Relaxed point defects in Y7Te6Ni4Sb3 (P31m)

Each is one defect in a periodic cell, named by the atoms that it adds and removes. Nearby atoms may have rearranged, and its site needn't be the most stable one. Unless it was free, the lattice is the bulk crystal's, which may come from another functional.

Ni in place of one Te atom (Ni13Sb9Te17Y21, charge -1, atomic moments summing to 0.6 μB), relaxed in r2SCAN+rVV10:
60
Lattice="7.6598 0 -10.7618 -3.8299 6.6336 -10.7618 3.8299 6.6336 10.7618" pbc="T T T"
Y 3.824 6.623 -21.402
Sb 3.834 6.623 -16.103
Y 6.319 2.329 -14.26
Y -1.136 6.624 -14.251
Y 6.319 10.917 -14.259
Ni 3.83 6.626 -13.54
Te 5.058 4.526 -12.516
Te 1.4 6.626 -12.505
Te 5.065 8.718 -12.51
Y 3.828 6.622 -10.654
Te 6.353 2.2 -8.964
Te 2.542 4.412 -8.965
Te -1.271 6.629 -8.968
Te 6.397 6.623 -8.994
Te 2.545 8.835 -8.964
Te 6.352 11.044 -8.966
Y 5.091 4.414 -7.3
Y 1.273 6.624 -7.29
Y 5.091 8.835 -7.297
Ni 6.377 2.184 -6.179
Ni 2.549 4.436 -6.162
Ni -1.305 6.623 -6.171
Ni 6.359 6.624 -6.19
Ni 2.549 8.81 -6.159
Ni 6.377 11.063 -6.178
Sb -0.014 4.404 -5.466
Sb 7.655 4.415 -5.454
Sb -0.013 8.84 -5.464
Sb 7.655 8.833 -5.454
Sb 3.797 2.222 -5.424
Sb 3.796 11.025 -5.421
Sb 3.836 6.624 -5.334
Y 6.304 2.319 -3.49
Y 6.525 6.624 -3.482
Y 6.3 10.929 -3.491
Y 2.384 4.456 -3.396
Y -1.036 6.621 -3.441
Y 2.385 8.789 -3.391
Ni 3.839 6.621 -2.741
Ni 1.513 6.621 -2.079
Te 5.085 4.499 -1.754
Te 9.067 6.624 -1.756
Te 5.087 8.747 -1.755
Te 1.219 2.093 -1.746
Te 1.218 11.156 -1.745
Y 3.796 6.624 0.029
Te 2.509 4.411 1.751
Te 6.366 6.623 1.776
Te 2.511 8.836 1.75
Y 5.094 4.409 3.44
Y 1.27 6.624 3.436
Y 5.093 8.838 3.441
Y 1.262 2.198 3.455
Y 8.905 6.623 3.475
Y 1.262 11.052 3.452
Ni 2.548 4.436 4.569
Ni 6.334 6.622 4.58
Ni 2.548 8.809 4.568
Sb 3.82 6.622 5.4
Ni 3.827 6.624 7.966

Sb in place of one Y atom (Ni12Sb10Te18Y20, charge -2), loosely relaxed in r2SCAN+rVV10:
60
Lattice="7.6598 0 -10.7618 -3.8299 6.6336 -10.7618 3.8299 6.6336 10.7618" pbc="T T T"
Sb 3.833 6.638 -20.513
Sb 3.83 6.634 -16.185
Y 6.339 2.298 -14.257
Y -1.176 6.635 -14.255
Y 6.339 10.97 -14.262
Ni 3.836 6.635 -13.614
Te 5.046 4.542 -12.533
Te 1.422 6.636 -12.537
Te 5.046 8.729 -12.533
Y 3.834 6.635 -10.679
Te 6.203 2.42 -9.018
Te 2.567 4.439 -8.954
Te -0.994 6.613 -9.027
Te 6.379 6.638 -8.961
Te 2.567 8.835 -8.954
Te 6.229 10.852 -9.012
Y 5.078 4.507 -7.219
Y 1.364 6.639 -7.226
Y 5.075 8.766 -7.219
Ni 6.363 2.23 -6.263
Ni -1.257 6.632 -6.264
Ni 6.365 11.036 -6.26
Ni 2.553 4.425 -6.131
Ni 6.392 6.636 -6.118
Ni 2.552 8.848 -6.129
Sb 3.844 2.189 -5.463
Sb -0.032 4.422 -5.47
Sb 7.69 4.389 -5.472
Sb -0.037 8.847 -5.476
Sb 7.689 8.875 -5.466
Sb 3.843 11.081 -5.463
Sb 3.826 6.634 -5.263
Y 6.32 2.334 -3.535
Y 2.45 4.245 -3.457
Y -1.136 6.636 -3.534
Y 6.582 6.633 -3.45
Y 2.449 9.021 -3.457
Y 6.319 10.935 -3.535
Ni 3.822 6.632 -2.735
Te 1.205 2.073 -1.766
Te 5.051 4.519 -1.76
Te 1.385 6.634 -1.758
Te 9.094 6.633 -1.777
Te 5.051 8.748 -1.761
Te 1.206 11.194 -1.772
Y 3.827 6.632 0.109
Te 2.54 4.4 1.763
Te 6.394 6.635 1.766
Te 2.543 8.862 1.765
Y 1.213 2.11 3.305
Y 9.017 6.635 3.348
Y 1.221 11.146 3.324
Y 5.108 4.419 3.44
Y 1.277 6.634 3.44
Y 5.11 8.853 3.441
Ni 2.556 4.427 4.518
Ni 6.37 6.635 4.528
Ni 2.558 8.84 4.523
Sb 3.832 6.634 5.365
Ni 3.833 6.635 7.881

Sb in place of one Y atom (Ni12Sb10Te18Y20, charge -1, atomic moments summing to 0.8 μB), loosely relaxed in r2SCAN+rVV10:
60
Lattice="7.6598 0 -10.7618 -3.8299 6.6336 -10.7618 3.8299 6.6336 10.7618" pbc="T T T"
Sb 3.831 6.638 -20.513
Sb 3.829 6.634 -16.179
Y 6.314 10.924 -14.252
Y 6.316 2.344 -14.247
Y -1.116 6.636 -14.242
Ni 3.833 6.635 -13.606
Te 5.039 4.548 -12.528
Te 1.427 6.636 -12.533
Te 5.04 8.722 -12.526
Y 3.835 6.634 -10.659
Te 6.206 2.417 -9.027
Te 2.564 4.44 -8.961
Te -1.005 6.613 -9.033
Te 6.38 6.638 -8.966
Te 2.566 8.834 -8.962
Te 6.231 10.858 -9.02
Y 5.081 4.504 -7.23
Y 1.362 6.639 -7.233
Y 5.078 8.77 -7.23
Ni 6.365 2.227 -6.262
Ni -1.255 6.632 -6.26
Ni 6.366 11.039 -6.26
Ni 2.559 4.43 -6.143
Ni 6.391 6.636 -6.133
Ni 2.557 8.843 -6.142
Sb 3.842 2.189 -5.467
Sb -0.03 4.423 -5.473
Sb 7.685 4.391 -5.476
Sb -0.034 8.846 -5.477
Sb 7.685 8.873 -5.471
Sb 3.841 11.081 -5.466
Sb 3.826 6.635 -5.273
Y 6.32 2.338 -3.528
Y 2.462 4.265 -3.472
Y -1.131 6.635 -3.529
Y 6.561 6.633 -3.468
Y 2.462 9.002 -3.472
Y 6.319 10.932 -3.527
Ni 3.821 6.633 -2.738
Te 1.211 2.083 -1.81
Te 5.048 4.528 -1.753
Te 1.392 6.633 -1.755
Te 9.076 6.634 -1.818
Te 5.048 8.74 -1.754
Te 1.211 11.182 -1.817
Y 3.825 6.633 0.12
Te 2.541 4.401 1.773
Te 6.391 6.636 1.778
Te 2.544 8.862 1.775
Y 1.216 2.113 3.31
Y 9.021 6.635 3.345
Y 1.223 11.144 3.327
Y 5.11 4.412 3.439
Y 1.277 6.634 3.44
Y 5.113 8.861 3.44
Ni 2.563 4.436 4.528
Ni 6.362 6.635 4.536
Ni 2.564 8.831 4.531
Sb 3.829 6.634 5.399
Ni 3.818 6.632 7.973

Sb in place of one Ni atom (Ni11Sb10Te18Y21, charge +1), loosely relaxed in r2SCAN+rVV10:
60
Lattice="7.6598 0 -10.7618 -3.8299 6.6336 -10.7618 3.8299 6.6336 10.7618" pbc="T T T"
Sb 3.424 6.685 -16.061
Y 6.299 2.341 -14.285
Y -1.164 6.635 -14.301
Ni 3.732 6.748 -13.497
Y 6.568 6.979 -13.409
Te 4.983 4.589 -12.562
Te 1.302 6.648 -12.508
Te 4.727 9.02 -12.376
Y -3.81 6.631 -10.727
Y 3.717 6.644 -10.644
Te -1.205 6.603 -9.267
Te 6.372 6.669 -9.092
Te 6.454 2.227 -9.019
Te 2.525 4.413 -9.026
Te 6.438 11.028 -9.006
Te 2.474 8.794 -8.935
Y 5.127 4.441 -7.409
Y -2.48 8.697 -7.377
Y 5.096 8.84 -7.351
Y 1.174 6.578 -7.33
Ni 6.368 2.213 -6.303
Ni 2.634 4.416 -6.297
Ni 6.365 6.647 -6.254
Ni 2.542 8.805 -6.19
Ni 6.394 11.079 -6.243
Sb 3.825 2.19 -5.567
Sb 7.648 4.385 -5.545
Sb -1.309 6.49 -5.475
Sb 7.68 8.885 -5.53
Sb 3.833 11.054 -5.507
Sb 0.271 4.052 -5.446
Sb 3.834 6.612 -5.416
Sb 0.131 9.055 -5.316
Y 6.559 6.648 -3.582
Y 6.172 2.376 -3.549
Y 2.585 4.262 -3.524
Y 10.053 4.381 -3.501
Y 2.594 8.972 -3.468
Y 6.248 10.951 -3.494
Ni 3.928 6.629 -2.845
Te 1.202 2.118 -1.806
Te 5.109 4.552 -1.767
Te 9.042 6.698 -1.771
Te 1.162 11.142 -1.828
Te 1.593 6.574 -1.71
Te 5.131 8.716 -1.749
Y 3.911 6.599 0.111
Te 6.46 6.541 1.648
Te 2.545 8.823 1.714
Te 2.55 4.361 1.761
Y 8.918 6.623 3.297
Y 5.158 8.74 3.259
Y 1.361 11.104 3.338
Y 5.117 4.439 3.375
Y 1.257 6.609 3.369
Ni 2.555 4.399 4.528
Ni 6.362 6.605 4.512
Ni 2.573 8.788 4.475
Sb 3.824 6.623 5.335
Ni 3.798 6.653 7.895

Sb in place of one Ni atom (Ni11Sb10Te18Y21, charge +3), loosely relaxed in r2SCAN+rVV10:
60
Lattice="7.6598 0 -10.7618 -3.8299 6.6336 -10.7618 3.8299 6.6336 10.7618" pbc="T T T"
Sb 3.569 6.627 -16.112
Y -1.193 6.641 -14.365
Y 6.283 2.311 -14.273
Y 6.293 10.947 -14.27
Ni 3.848 6.597 -13.532
Te 1.278 6.624 -12.637
Te 4.802 8.847 -12.472
Te 4.721 4.321 -12.442
Y 6.6 6.545 -12.243
Y -3.773 6.636 -10.742
Y 3.475 6.634 -10.659
Te 6.295 6.627 -9.17
Te -1.217 6.639 -9.106
Te 6.503 2.25 -9.026
Te 2.467 4.433 -8.964
Te 2.468 8.844 -8.975
Te 6.493 11.024 -9.037
Y 5.106 4.408 -7.402
Y 5.109 8.856 -7.413
Y -2.459 4.507 -7.345
Y 1.18 6.639 -7.278
Y -2.458 8.758 -7.326
Ni 6.416 2.176 -6.269
Ni 2.591 8.842 -6.255
Ni 6.412 11.092 -6.29
Ni 2.582 4.435 -6.241
Ni 6.369 6.63 -6.23
Sb 3.839 2.181 -5.584
Sb 7.668 8.862 -5.551
Sb 3.836 11.098 -5.601
Sb 0.127 4.208 -5.455
Sb 7.671 4.403 -5.539
Sb 0.147 9.081 -5.47
Sb 3.857 6.636 -5.446
Sb -1.276 6.649 -4.663
Y 6.608 6.631 -3.572
Y 6.209 10.893 -3.568
Y 6.227 2.355 -3.546
Y 2.617 4.238 -3.538
Y 2.628 9.05 -3.547
Ni 4.011 6.633 -2.905
Te 1.713 6.671 -1.924
Te 1.208 2.122 -1.831
Te 5.127 4.545 -1.779
Te 9.072 6.624 -1.771
Te 5.124 8.718 -1.782
Te 1.218 11.158 -1.834
Y 3.901 6.631 0.089
Te 6.453 6.649 1.63
Te 2.514 4.404 1.705
Te 2.516 8.862 1.708
Y 8.948 6.64 3.234
Y 5.109 4.497 3.28
Y 1.261 6.633 3.342
Y 5.103 8.786 3.297
Ni 6.364 6.639 4.445
Ni 2.55 4.452 4.486
Ni 2.547 8.82 4.489
Sb 3.813 6.635 5.311
Ni 3.807 6.635 7.872

Sb in place of one Ni atom (Ni11Sb10Te18Y21, charge -1), relaxed in r2SCAN+rVV10:
60
Lattice="7.6598 0 -10.7618 -3.8299 6.6336 -10.7618 3.8299 6.6336 10.7618" pbc="T T T"
Y 3.845 6.641 -21.447
Sb 3.9 6.626 -16.217
Y 6.363 2.309 -14.309
Y 6.372 10.952 -14.301
Y 6.416 6.629 -14.212
Y -0.987 6.64 -14.135
Sb 2.095 6.617 -13.645
Te 5.145 4.422 -12.484
Te 5.145 8.842 -12.478
Te 0.493 6.815 -11.376
Y 3.561 6.635 -10.923
Te 6.351 6.63 -9.077
Te 6.415 2.227 -9.009
Te 2.582 4.405 -8.989
Te 2.596 8.872 -8.966
Te 6.417 11.044 -9.016
Te -1.329 6.642 -8.854
Y 5.137 4.431 -7.374
Y 5.146 8.834 -7.372
Y 1.312 6.637 -7.333
Ni 6.396 6.629 -6.264
Ni 6.446 2.249 -6.227
Ni 2.603 4.449 -6.199
Ni 2.607 8.819 -6.193
Ni 6.451 11.01 -6.235
Ni -1.244 6.63 -6.138
Sb 7.759 4.506 -5.567
Sb 7.765 8.752 -5.581
Sb 0.037 4.424 -5.46
Sb 0.041 8.839 -5.452
Sb 3.909 2.237 -5.44
Sb 3.873 6.635 -5.385
Sb 3.91 11.028 -5.441
Y 6.496 10.568 -3.564
Y 6.491 2.67 -3.545
Y 2.513 4.292 -3.521
Y 6.554 6.627 -3.544
Y 2.52 8.981 -3.515
Ni 3.857 6.638 -2.816
Te 1.188 2.145 -1.777
Te 1.417 6.637 -1.794
Te 9.086 6.63 -1.788
Te 1.219 11.144 -1.772
Te 5.071 4.578 -1.738
Te 5.079 8.693 -1.734
Y 3.848 6.627 0.116
Te 2.643 4.369 1.731
Te 2.639 8.886 1.728
Te 6.448 6.632 1.775
Y 1.318 6.625 3.279
Y 1.308 2.246 3.448
Y 9.001 6.633 3.436
Y 1.313 11.017 3.432
Y 5.189 4.433 3.456
Y 5.19 8.834 3.452
Ni 2.64 4.462 4.507
Ni 2.641 8.798 4.496
Ni 6.462 6.635 4.621
Sb 3.905 6.632 5.377
Ni 3.868 6.633 7.955

Sb in place of one Ni atom (Ni11Sb10Te18Y21, charge +2, atomic moments summing to 0.8 μB), loosely relaxed in r2SCAN+rVV10:
60
Lattice="7.6598 0 -10.7618 -3.8299 6.6336 -10.7618 3.8299 6.6336 10.7618" pbc="T T T"
Sb 3.461 6.67 -16.044
Y 6.282 2.339 -14.27
Y -1.169 6.629 -14.298
Ni 3.726 6.75 -13.504
Y 6.555 7.006 -13.369
Te 4.99 4.598 -12.553
Te 1.299 6.641 -12.515
Te 4.719 9.026 -12.364
Y -3.814 6.629 -10.736
Y 3.709 6.644 -10.645
Te -1.209 6.607 -9.277
Te 6.362 6.662 -9.089
Te 6.453 2.224 -9.024
Te 2.528 4.414 -9.028
Te 6.446 11.023 -9.007
Te 2.488 8.804 -8.944
Y 5.124 4.433 -7.408
Y 1.186 6.589 -7.361
Y -2.474 8.719 -7.404
Y 5.099 8.842 -7.353
Ni 6.39 2.18 -6.287
Ni 2.602 4.413 -6.284
Ni 6.36 6.641 -6.255
Ni 2.535 8.807 -6.188
Ni 6.411 11.094 -6.228
Sb 3.826 2.183 -5.57
Sb 0.245 4.049 -5.454
Sb 7.653 4.386 -5.545
Sb 7.68 8.876 -5.527
Sb 3.838 11.058 -5.509
Sb -1.265 6.507 -5.444
Sb 3.829 6.613 -5.414
Sb 0.127 9.065 -5.334
Y 6.555 6.641 -3.577
Y 6.18 2.387 -3.539
Y 2.587 4.255 -3.517
Y 10.041 4.38 -3.494
Y 2.601 8.975 -3.462
Y 6.257 10.93 -3.477
Ni 3.925 6.627 -2.848
Te 1.196 2.114 -1.808
Te 5.099 4.552 -1.764
Te 9.034 6.694 -1.763
Te 1.154 11.137 -1.831
Te 1.593 6.566 -1.72
Te 5.128 8.708 -1.744
Y 3.909 6.599 0.111
Te 6.468 6.544 1.651
Te 2.537 8.825 1.708
Te 2.553 4.371 1.752
Y 5.157 8.743 3.239
Y 8.927 6.62 3.291
Y 1.362 11.103 3.329
Y 5.123 4.442 3.357
Y 1.253 6.609 3.361
Ni 2.56 4.396 4.525
Ni 6.364 6.608 4.503
Ni 2.571 8.797 4.474
Sb 3.825 6.624 5.332
Ni 3.789 6.65 7.892

Te in place of one Y atom (Ni12Sb9Te19Y20, charge +1), relaxed in r2SCAN+rVV10:
60
Lattice="7.6598 0 -10.7618 -3.8299 6.6336 -10.7618 3.8299 6.6336 10.7618" pbc="T T T"
Y 3.817 6.631 -21.414
Sb 3.859 6.632 -16.154
Y -1.155 6.633 -14.264
Y 6.276 2.288 -14.248
Y 6.277 10.976 -14.248
Ni 3.848 6.632 -13.595
Te 1.402 6.632 -12.561
Te 5.045 4.52 -12.529
Te 5.044 8.744 -12.527
Y 3.805 6.631 -10.668
Te 6.354 2.213 -9.008
Te 2.57 4.378 -9.028
Te -1.289 6.636 -9.036
Te 6.394 6.634 -9.012
Te 2.57 8.886 -9.028
Te 6.353 11.049 -9.008
Y 5.106 4.42 -7.376
Y 5.104 8.845 -7.375
Te 1.32 6.632 -7.022
Ni 6.388 2.191 -6.213
Ni 2.503 4.558 -6.226
Ni -1.136 6.634 -6.238
Ni 6.369 6.633 -6.222
Ni 2.504 8.707 -6.227
Ni 6.387 11.074 -6.215
Sb 3.819 2.239 -5.479
Sb 7.661 4.424 -5.488
Sb 7.661 8.842 -5.489
Sb 3.817 11.026 -5.48
Sb -0.047 4.346 -5.423
Sb -0.045 8.919 -5.424
Sb 3.936 6.633 -5.322
Y 6.322 2.332 -3.517
Y 2.483 4.287 -3.48
Y -1.144 6.634 -3.472
Y 6.571 6.633 -3.484
Y 2.483 8.978 -3.479
Y 6.32 10.933 -3.52
Ni 3.835 6.633 -2.802
Te 1.203 2.102 -1.77
Te 5.055 4.531 -1.775
Te 1.408 6.633 -1.771
Te 5.055 8.735 -1.776
Te 1.204 11.163 -1.769
Te 9.047 6.632 -1.734
Y 3.84 6.633 0.095
Te 2.549 4.416 1.755
Te 6.399 6.633 1.762
Te 2.552 8.852 1.755
Y 1.269 2.201 3.379
Y 5.109 4.422 3.394
Y 1.275 6.634 3.408
Y 8.931 6.633 3.426
Y 5.11 8.845 3.396
Y 1.271 11.068 3.375
Ni 2.558 4.444 4.539
Ni 2.558 8.823 4.538
Ni 6.355 6.633 4.561
Sb 3.825 6.633 5.38
Ni 3.816 6.632 7.951

Te in place of one Y atom (Ni12Sb9Te19Y20, charge -1), loosely relaxed in r2SCAN+rVV10:
60
Lattice="7.6598 0 -10.7618 -3.8299 6.6336 -10.7618 3.8299 6.6336 10.7618" pbc="T T T"
Sb 3.73 6.654 -16.158
Te 6.09 5.722 -14.455
Y -1.145 6.679 -14.285
Y 6.302 2.575 -14.232
Y 6.35 10.905 -14.232
Ni 3.885 6.509 -13.544
Te 1.403 6.669 -12.546
Te 4.971 8.778 -12.522
Te 4.64 4.298 -12.108
Y -3.791 6.667 -10.685
Y 3.815 6.76 -10.628
Te 6.449 2.224 -8.954
Te 2.579 4.468 -8.972
Te 6.419 6.688 -9.001
Te 6.436 11.071 -8.994
Te -1.255 6.646 -8.92
Te 2.541 8.905 -8.949
Y 5.152 4.458 -7.347
Y 1.306 6.68 -7.295
Y 5.112 8.878 -7.32
Ni 2.656 4.455 -6.262
Ni 6.409 2.219 -6.196
Ni 6.391 6.671 -6.197
Ni 2.579 8.85 -6.177
Ni 6.39 11.095 -6.221
Ni -1.295 6.559 -6.095
Sb 0.189 4.318 -5.634
Sb 3.856 2.225 -5.488
Sb 7.69 8.867 -5.462
Sb 3.83 11.079 -5.458
Sb 7.678 4.451 -5.449
Sb 3.874 6.658 -5.372
Sb 0.006 8.841 -5.402
Y 6.335 2.366 -3.469
Y 2.491 4.349 -3.522
Y 6.546 6.657 -3.493
Y 2.446 8.947 -3.476
Y 6.278 10.907 -3.505
Ni 3.868 6.639 -2.819
Te 1.222 2.162 -1.753
Te 5.067 4.545 -1.775
Te 1.425 6.627 -1.794
Te 9.11 6.712 -1.797
Te 5.035 8.732 -1.761
Te 1.255 11.222 -1.749
Y 3.773 6.619 0.059
Te 6.378 6.574 1.715
Te 2.529 4.416 1.781
Te 2.546 8.852 1.752
Y 5.166 8.799 3.313
Y 1.3 6.647 3.433
Y 8.897 6.639 3.376
Y 1.333 2.226 3.504
Y 5.076 4.439 3.484
Y 1.304 11.055 3.477
Ni 2.601 8.841 4.529
Ni 2.56 4.466 4.603
Ni 6.366 6.643 4.55
Sb 3.822 6.684 5.403
Ni 3.86 6.694 7.955

Te in place of one Y atom (Ni12Sb9Te19Y20, charge -3), loosely relaxed in r2SCAN+rVV10:
60
Lattice="7.6598 0 -10.7618 -3.8299 6.6336 -10.7618 3.8299 6.6336 10.7618" pbc="T T T"
Sb 3.786 6.658 -16.091
Y -1.159 6.681 -14.281
Y 6.317 10.895 -14.265
Y 6.259 2.52 -14.231
Te 6.301 5.473 -14.104
Ni 3.982 6.475 -13.483
Te 1.353 6.682 -12.552
Te 4.975 8.774 -12.523
Te 4.479 4.229 -12.039
Y 3.776 6.755 -10.645
Te -1.203 6.678 -9.294
Te 6.472 2.234 -8.955
Te 2.525 4.49 -8.952
Te 6.388 6.684 -9.022
Te 6.453 11.094 -8.976
Te 2.529 8.909 -8.944
Y 5.126 4.449 -7.353
Y -2.438 4.613 -7.314
Y 1.137 6.702 -7.312
Y -2.421 8.676 -7.263
Y 5.123 8.888 -7.328
Ni 6.416 2.207 -6.212
Ni 2.617 4.483 -6.247
Ni 6.38 6.669 -6.245
Ni 2.576 8.855 -6.204
Ni 6.414 11.119 -6.24
Sb 0.132 4.372 -5.641
Ni -1.264 6.589 -5.648
Sb 3.839 2.256 -5.477
Sb 7.682 4.416 -5.501
Sb 7.703 8.908 -5.513
Sb 3.841 11.083 -5.476
Sb 3.839 6.663 -5.412
Sb 0.022 8.849 -5.371
Y 6.547 6.655 -3.569
Y 6.342 2.309 -3.502
Y 2.425 4.392 -3.514
Y 2.487 8.965 -3.498
Y 6.285 10.949 -3.52
Ni 3.889 6.652 -2.853
Te 1.184 2.18 -1.808
Te 5.061 4.542 -1.819
Te 9.069 6.664 -1.821
Te 5.07 8.722 -1.789
Te 1.204 11.183 -1.803
Te 1.51 6.724 -1.735
Y 0.02 0.038 0.047
Y 3.844 6.61 0.076
Te 2.54 4.394 1.789
Te 6.422 6.594 1.753
Te 2.557 8.88 1.758
Y 1.295 6.65 3.412
Y 8.948 6.666 3.42
Y 5.147 8.814 3.356
Y 5.075 4.441 3.491
Ni 2.576 8.857 4.501
Ni 2.553 4.437 4.56
Ni 6.366 6.654 4.56
Sb 3.798 6.681 5.386
Ni 3.834 6.669 7.935

Te in place of one Y atom (Ni12Sb9Te19Y20, charge -2, atomic moments summing to 0.8 μB), loosely relaxed in r2SCAN+rVV10:
60
Lattice="7.6598 0 -10.7618 -3.8299 6.6336 -10.7618 3.8299 6.6336 10.7618" pbc="T T T"
Sb 3.779 6.657 -16.115
Y -1.158 6.686 -14.288
Y 6.312 10.9 -14.257
Y 6.261 2.518 -14.23
Te 6.284 5.517 -14.109
Ni 3.976 6.459 -13.515
Te 1.389 6.676 -12.571
Te 4.97 8.771 -12.523
Te 4.493 4.223 -12.052
Y 7.675 0.038 -10.715
Y 3.789 6.749 -10.639
Te -1.231 6.683 -9.203
Te 6.461 2.23 -8.964
Te 2.527 4.488 -8.954
Te 6.392 6.685 -9.02
Te 6.451 11.095 -8.981
Te 2.53 8.907 -8.948
Y 5.127 4.453 -7.358
Y -2.452 4.573 -7.317
Y 1.183 6.694 -7.313
Y -2.457 8.735 -7.266
Y 5.118 8.888 -7.333
Ni 6.413 2.213 -6.212
Ni 2.626 4.478 -6.246
Ni 6.38 6.672 -6.241
Ni 2.569 8.854 -6.199
Ni 6.411 11.112 -6.241
Sb 0.142 4.368 -5.63
Ni -1.271 6.582 -5.65
Sb 3.844 2.248 -5.483
Sb 7.679 4.427 -5.494
Sb 7.7 8.905 -5.506
Sb 3.833 11.083 -5.475
Sb 3.846 6.664 -5.407
Sb 0.009 8.844 -5.394
Y 6.547 6.655 -3.558
Y 6.348 2.333 -3.501
Y 2.475 4.375 -3.514
Y 2.479 8.953 -3.492
Y 6.27 10.923 -3.526
Ni 3.89 6.646 -2.847
Te 1.181 2.182 -1.807
Te 5.078 4.545 -1.803
Te 9.074 6.67 -1.818
Te 5.059 8.723 -1.785
Te 1.211 11.192 -1.803
Te 1.505 6.694 -1.746
Y 3.834 6.615 0.076
Te 6.415 6.593 1.747
Te 2.538 4.401 1.786
Te 2.556 8.876 1.758
Y 1.296 6.654 3.41
Y 8.943 6.662 3.413
Y 5.147 8.815 3.353
Y 5.073 4.445 3.482
Ni 2.578 8.858 4.512
Ni 2.553 4.445 4.567
Ni 6.366 6.652 4.556
Sb 3.803 6.682 5.388
Ni 3.838 6.681 7.937

Te in place of one Ni atom (Ni11Sb9Te19Y21, charge +2), loosely relaxed in r2SCAN+rVV10:
60
Lattice="7.6598 0 -10.7618 -3.8299 6.6336 -10.7618 3.8299 6.6336 10.7618" pbc="T T T"
Sb 3.333 6.649 -16.022
Y -1.151 6.636 -14.268
Y 6.275 2.298 -14.245
Y 6.263 10.968 -14.24
Y 6.566 6.609 -13.578
Ni 3.727 6.629 -13.512
Te 4.901 4.444 -12.462
Te 1.321 6.634 -12.477
Te 4.916 8.802 -12.467
Y -3.811 6.631 -10.718
Y 3.749 6.631 -10.632
Te -1.197 6.634 -9.261
Te 6.386 6.643 -9.054
Te 6.421 2.245 -9.017
Te 2.519 4.444 -8.965
Te 2.516 8.812 -8.959
Te 6.424 11.024 -9.012
Y 5.119 4.442 -7.36
Y 5.114 8.83 -7.353
Y 1.189 6.618 -7.322
Ni 6.392 2.195 -6.261
Ni 6.392 11.087 -6.251
Ni 2.601 4.438 -6.219
Ni 6.37 6.637 -6.224
Ni 2.575 8.826 -6.205
Te -1.42 6.627 -5.669
Sb 3.842 2.192 -5.511
Sb 7.668 4.387 -5.512
Sb 7.673 8.884 -5.512
Sb 3.835 11.075 -5.512
Sb 0.244 4.08 -5.361
Sb 3.842 6.63 -5.382
Sb 0.22 9.18 -5.36
Y 6.221 2.376 -3.477
Y 2.587 4.279 -3.461
Y 6.561 6.636 -3.549
Y 2.585 8.981 -3.455
Y 6.223 10.895 -3.482
Ni 3.92 6.631 -2.813
Te 1.193 2.111 -1.791
Te 1.188 11.153 -1.797
Te 5.124 4.556 -1.727
Te 1.571 6.635 -1.687
Te 9.043 6.634 -1.75
Te 5.119 8.714 -1.728
Y 3.904 6.633 0.12
Te 6.452 6.633 1.645
Te 2.556 4.423 1.744
Te 2.564 8.841 1.746
Y 1.326 2.174 3.317
Y 5.151 4.48 3.309
Y 8.903 6.635 3.278
Y 5.155 8.784 3.319
Y 1.338 11.088 3.316
Y 1.258 6.633 3.394
Ni 2.582 4.429 4.525
Ni 6.368 6.63 4.534
Ni 2.583 8.825 4.525
Sb 3.842 6.629 5.359
Ni 3.802 6.632 7.917

Te in place of one Ni atom (Ni11Sb9Te19Y21, charge -2), loosely relaxed in r2SCAN+rVV10:
60
Lattice="7.6598 0 -10.7618 -3.8299 6.6336 -10.7618 3.8299 6.6336 10.7618" pbc="T T T"
Sb 3.209 6.616 -16.013
Y 6.314 2.33 -14.277
Y -1.153 6.629 -14.286
Y 6.335 10.926 -14.286
Ni 3.659 6.599 -13.507
Te 4.964 8.71 -12.556
Te 4.885 4.446 -12.489
Te 1.294 6.634 -12.454
Y -3.763 6.633 -10.687
Y 3.757 6.627 -10.638
Te -1.142 6.644 -9.258
Te 6.409 6.62 -9.077
Te 6.406 2.235 -9.039
Te 6.462 11.02 -9.008
Te 2.527 4.465 -8.92
Te 2.529 8.792 -8.926
Y -2.449 4.491 -7.351
Y 5.148 8.809 -7.362
Y 5.139 4.445 -7.349
Y 1.109 6.63 -7.168
Ni 6.352 2.201 -6.276
Ni 6.352 11.05 -6.274
Ni 2.665 4.433 -6.202
Ni 6.391 6.629 -6.22
Ni 2.675 8.84 -6.227
Te -1.754 6.759 -5.665
Sb 3.837 2.198 -5.516
Sb 7.693 4.361 -5.495
Sb 7.68 8.895 -5.489
Sb 3.835 11.061 -5.53
Sb 0.209 4.189 -5.375
Sb 3.838 6.638 -5.379
Sb 0.253 9.121 -5.426
Y 6.582 6.635 -3.564
Y 6.219 2.377 -3.487
Y 2.562 4.291 -3.49
Y 2.545 8.969 -3.497
Y 6.198 10.867 -3.498
Y -0.987 6.501 -2.963
Ni 3.925 6.634 -2.811
Te 1.206 2.138 -1.784
Te 9.078 6.618 -1.782
Te 1.216 11.128 -1.778
Te 5.122 4.56 -1.736
Te 1.578 6.639 -1.663
Te 5.105 8.718 -1.734
Y 3.913 6.661 0.143
Te 2.565 4.457 1.725
Te 6.426 6.655 1.673
Te 2.558 8.859 1.752
Y 1.343 2.212 3.302
Y 8.894 6.627 3.255
Y 5.152 4.457 3.354
Y 1.265 6.643 3.427
Y 5.134 8.832 3.398
Ni 2.574 4.462 4.523
Ni 6.359 6.633 4.549
Ni 2.566 8.796 4.535
Sb 3.836 6.625 5.363
Ni 3.85 6.627 7.94
